Relaxed structures: P63/mmc NbSe2(0001) on Pnnm RuSb2(010)

14 cells of NbSe2(0001) on 8 of RuSb2(010), with [01-10] along [201]; the film is strained by +3.4% and +1.3% in the plane and −1.4% along its normal. The learned potential PET-MAD placed the film on the substrate, for up to three pairs of terminations. DFT then relaxed up to 6 Å on each side of the interface, with the rest of the substrate held and the rest of the film rigid, and the same atoms of each slab alone.

The interface (28 Nb, 56 Ru, 112 Sb and 56 Se atoms), relaxed in r2SCAN+rVV10:
252
Lattice="3.2012 11.9198 0 -12.8049 0 0 0 0 48" pbc="T T F"
Sb -11.205 4.1 7.079
Sb -8.004 4.1 7.079
Sb -4.803 4.1 7.079
Sb -1.602 4.1 7.079
Sb -8.004 10.06 7.079
Sb -4.803 10.06 7.079
Sb -1.602 10.06 7.079
Sb 1.599 10.06 7.079
Ru -9.602 5.875 8.217
Ru -6.401 5.875 8.217
Ru -3.2 5.875 8.217
Ru 0.001 5.875 8.217
Ru -9.602 11.835 8.217
Ru -6.401 11.835 8.217
Ru -3.2 11.835 8.217
Ru 0.001 11.835 8.217
Sb -11.202 1.877 8.994
Sb -8 1.877 8.994
Sb -4.799 1.877 8.994
Sb -1.598 1.877 8.994
Sb -8 7.837 8.994
Sb -4.799 7.837 8.994
Sb -1.598 7.837 8.994
Sb 1.603 7.837 8.994
Sb -9.605 4.862 10.521
Sb -6.404 4.862 10.521
Sb -3.203 4.862 10.521
Sb -0.002 4.862 10.521
Sb -9.605 10.822 10.521
Sb -6.404 10.822 10.521
Sb -3.203 10.822 10.521
Sb -0.002 10.822 10.521
Ru -11.207 2.97 11.436
Ru -8.006 2.97 11.436
Ru -4.805 2.97 11.436
Ru -1.604 2.97 11.436
Ru -8.006 8.929 11.436
Ru -4.805 8.929 11.436
Ru -1.604 8.929 11.436
Ru 1.597 8.929 11.436
Sb -9.604 1.085 12.388
Sb -6.403 1.085 12.388
Sb -3.201 1.085 12.388
Sb 0 1.085 12.388
Sb -9.604 7.045 12.388
Sb -6.403 7.045 12.388
Sb -3.201 7.045 12.388
Sb 0 7.045 12.388
Sb -11.204 4.065 13.84
Sb -8.003 4.065 13.84
Sb -4.802 4.065 13.84
Sb -1.601 4.065 13.84
Sb -8.003 10.025 13.84
Sb -4.802 10.025 13.84
Sb -1.601 10.025 13.84
Sb 1.601 10.025 13.84
Ru -9.604 0 14.788
Ru -6.403 0 14.788
Ru -3.201 0 14.788
Ru 0 0 14.788
Ru -9.604 5.96 14.788
Ru -6.403 5.96 14.788
Ru -3.201 5.96 14.788
Ru 0 5.96 14.788
Sb -11.204 1.895 15.736
Sb -8.003 1.895 15.736
Sb -4.802 1.895 15.736
Sb -1.601 1.895 15.736
Sb -8.003 7.855 15.736
Sb -4.802 7.855 15.736
Sb -1.601 7.855 15.736
Sb 1.601 7.855 15.736
Sb -9.604 4.875 17.188
Sb -6.403 4.875 17.188
Sb -3.201 4.875 17.188
Sb 0 4.875 17.188
Sb -9.604 10.835 17.188
Sb -6.403 10.835 17.188
Sb -3.201 10.835 17.188
Sb 0 10.835 17.188
Ru -11.204 2.98 18.136
Ru -8.003 2.98 18.136
Ru -4.802 2.98 18.136
Ru -1.601 2.98 18.136
Ru -8.003 8.94 18.136
Ru -4.802 8.94 18.136
Ru -1.601 8.94 18.136
Ru 1.601 8.94 18.136
Sb -9.604 1.085 19.084
Sb -6.403 1.085 19.084
Sb -3.201 1.085 19.084
Sb 0 1.085 19.084
Sb -9.604 7.045 19.084
Sb -6.403 7.045 19.084
Sb -3.201 7.045 19.084
Sb 0 7.045 19.084
Sb -11.204 4.065 20.536
Sb -8.003 4.065 20.536
Sb -4.802 4.065 20.536
Sb -1.601 4.065 20.536
Sb -8.003 10.025 20.536
Sb -4.802 10.025 20.536
Sb -1.601 10.025 20.536
Sb 1.601 10.025 20.536
Ru -9.604 0 21.485
Ru -6.403 0 21.485
Ru -3.201 0 21.485
Ru 0 0 21.485
Ru -9.604 5.96 21.485
Ru -6.403 5.96 21.485
Ru -3.201 5.96 21.485
Ru 0 5.96 21.485
Sb -11.204 1.895 22.432
Sb -8.003 1.895 22.432
Sb -4.802 1.895 22.432
Sb -1.601 1.895 22.432
Sb -8.003 7.855 22.432
Sb -4.802 7.855 22.432
Sb -1.601 7.855 22.432
Sb 1.601 7.855 22.432
Sb -9.604 4.875 23.885
Sb -6.403 4.875 23.885
Sb -3.201 4.875 23.885
Sb 0 4.875 23.885
Sb -9.604 10.835 23.885
Sb -6.403 10.835 23.885
Sb -3.201 10.835 23.885
Sb 0 10.835 23.885
Ru -7.983 2.975 24.849
Ru -4.787 2.986 24.832
Ru -1.599 3.007 24.848
Ru -7.992 8.947 24.838
Ru -4.784 8.97 24.822
Ru -11.202 3.026 24.881
Ru -1.596 8.947 24.855
Ru 1.589 8.911 24.887
Sb -9.608 1.121 25.737
Sb 0.001 1.118 25.72
Sb -6.369 7.069 25.716
Sb -6.379 1.104 25.756
Sb -3.178 1.113 25.762
Sb -9.553 7.042 25.788
Sb -0.042 7.029 25.842
Sb -3.213 7.061 25.769
Sb -7.891 4.12 27.179
Sb -4.749 4.104 27.208
Sb -7.979 10.106 27.162
Sb -4.801 10.145 27.158
Sb -1.56 10.189 27.155
Sb -1.639 4.12 27.285
Sb -11.207 4.361 27.303
Sb 1.639 10.057 27.25
Ru -12.739 0.04 28
Ru -6.287 6.012 27.994
Ru -9.63 0.082 28.054
Ru -6.398 0.081 28.092
Ru -3.126 0.087 28.084
Ru -9.257 6.008 28.13
Ru -3.292 6.105 28.136
Ru -0.283 6.064 28.308
Sb -11.236 1.943 28.879
Sb 1.693 7.641 28.871
Sb -8.005 1.88 29.02
Sb -1.536 1.884 29.048
Sb -4.866 7.957 28.991
Sb -1.685 8.026 28.956
Sb -4.751 1.907 29.085
Sb -7.82 7.87 29.064
Se -0.25 5.517 31.225
Se -9.564 4.72 31.282
Se -7.98 10.653 31.33
Se 1.312 11.479 31.343
Se -6.155 3.83 31.434
Se -3.652 6.298 31.392
Se -4.506 9.875 31.424
Se -5.295 0.432 31.533
Se -12.049 2.113 31.495
Se -2.78 2.935 31.484
Se -10.59 8.081 31.489
Se -1.187 8.905 31.491
Se -8.628 1.31 31.593
Se -7.106 7.202 31.599
Nb -12.684 0.053 32.998
Nb -0.753 3.646 33.007
Nb -11.096 6.005 32.988
Nb -1.698 6.853 33.02
Nb -5.062 7.862 33.042
Nb -3.256 0.93 33.092
Nb -10.091 2.847 33.072
Nb -4.198 4.419 33.099
Nb -7.681 5.171 33.092
Nb -8.542 8.773 33.075
Nb 0.828 9.591 33.074
Nb -2.605 10.358 33.137
Nb -6.054 11.135 33.059
Nb -6.666 1.918 33.167
Se -12.114 2.126 34.578
Se -7.095 7.259 34.649
Se -10.537 8.058 34.601
Se -1.129 8.865 34.649
Se -5.246 0.424 34.744
Se -8.718 1.271 34.663
Se -2.696 2.972 34.657
Se -6.148 3.891 34.747
Se -9.626 4.739 34.719
Se -0.219 5.526 34.654
Se -3.659 6.403 34.672
Se -4.577 9.788 34.722
Se -8.009 10.674 34.703
Se 1.41 11.492 34.712
Se -10.675 0.67 37.661
Se -1.3 1.522 37.661
Se -4.73 2.373 37.661
Se -8.16 3.225 37.661
Se -11.59 4.076 37.661
Se -2.215 4.928 37.661
Se -5.645 5.779 37.661
Se -9.075 6.63 37.661
Se 0.3 7.482 37.661
Se -3.129 8.333 37.661
Se -6.559 9.184 37.661
Se -9.989 10.036 37.661
Se -0.614 10.887 37.661
Se -4.044 11.739 37.661
Nb -12.652 0.099 39.274
Nb -3.277 0.951 39.274
Nb -6.707 1.802 39.274
Nb -10.136 2.653 39.274
Nb -0.761 3.505 39.274
Nb -4.191 4.356 39.274
Nb -7.621 5.207 39.274
Nb -11.051 6.059 39.274
Nb -1.676 6.91 39.274
Nb -5.106 7.762 39.274
Nb -8.536 8.613 39.274
Nb 0.839 9.465 39.274
Nb -2.591 10.316 39.274
Nb -6.021 11.167 39.274
Se -10.673 0.675 40.911
Se -1.298 1.526 40.911
Se -4.728 2.378 40.911
Se -8.158 3.229 40.911
Se -11.588 4.081 40.911
Se -2.213 4.932 40.911
Se -5.643 5.783 40.911
Se -9.073 6.635 40.911
Se 0.302 7.486 40.911
Se -3.128 8.338 40.911
Se -6.558 9.189 40.911
Se -9.987 10.04 40.911
Se -0.612 10.892 40.911
Se -4.042 11.743 40.911

The strained slab of P63/mmc NbSe2(0001) alone (28 Nb and 56 Se atoms), relaxed in r2SCAN+rVV10:
84
Lattice="3.2012 11.9198 0 -12.8049 0 0 0 0 23.04" pbc="T T F"
Se -5.118 0.493 6.745
Se -8.548 1.344 6.745
Se -11.978 2.196 6.745
Se -2.603 3.047 6.745
Se -6.032 3.898 6.745
Se -9.462 4.75 6.745
Se -0.087 5.601 6.745
Se -3.517 6.453 6.745
Se -6.947 7.304 6.745
Se -10.377 8.155 6.745
Se -1.002 9.007 6.745
Se -4.432 9.858 6.745
Se -7.862 10.71 6.745
Se 1.513 11.561 6.745
Nb -12.521 0.212 8.39
Nb -3.146 1.063 8.39
Nb -6.576 1.915 8.39
Nb -10.006 2.766 8.39
Nb -0.63 3.617 8.39
Nb -4.06 4.469 8.39
Nb -7.49 5.32 8.39
Nb -10.92 6.172 8.39
Nb -1.545 7.023 8.39
Nb -4.975 7.875 8.39
Nb -8.405 8.726 8.39
Nb 0.97 9.577 8.39
Nb -2.46 10.429 8.39
Nb -5.89 11.28 8.39
Se -5.12 0.491 10.018
Se -8.55 1.343 10.018
Se -11.98 2.194 10.018
Se -2.605 3.045 10.018
Se -6.035 3.897 10.018
Se -9.465 4.748 10.018
Se -0.09 5.6 10.018
Se -3.519 6.451 10.018
Se -6.949 7.303 10.018
Se -10.379 8.154 10.018
Se -1.004 9.005 10.018
Se -4.434 9.857 10.018
Se -7.864 10.708 10.018
Se 1.511 11.56 10.018
Se -10.543 0.755 12.98
Se -1.169 1.607 12.98
Se -4.598 2.458 12.98
Se -8.028 3.309 12.98
Se -11.458 4.161 12.98
Se -2.083 5.012 12.98
Se -5.513 5.864 12.98
Se -8.943 6.715 12.98
Se 0.432 7.567 12.98
Se -2.998 8.418 12.98
Se -6.428 9.269 12.98
Se -9.858 10.121 12.98
Se -0.483 10.972 12.98
Se -3.912 11.824 12.98
Nb -12.52 0.184 14.594
Nb -3.145 1.035 14.594
Nb -6.575 1.887 14.594
Nb -10.005 2.738 14.594
Nb -0.63 3.59 14.594
Nb -4.06 4.441 14.594
Nb -7.49 5.292 14.594
Nb -10.92 6.144 14.594
Nb -1.545 6.995 14.594
Nb -4.974 7.847 14.594
Nb -8.404 8.698 14.594
Nb 0.971 9.55 14.594
Nb -2.459 10.401 14.594
Nb -5.889 11.252 14.594
Se -10.542 0.76 16.231
Se -1.167 1.611 16.231
Se -4.597 2.463 16.231
Se -8.027 3.314 16.231
Se -11.456 4.165 16.231
Se -2.081 5.017 16.231
Se -5.511 5.868 16.231
Se -8.941 6.72 16.231
Se 0.434 7.571 16.231
Se -2.996 8.423 16.231
Se -6.426 9.274 16.231
Se -9.856 10.125 16.231
Se -0.481 10.977 16.231
Se -3.911 11.828 16.231
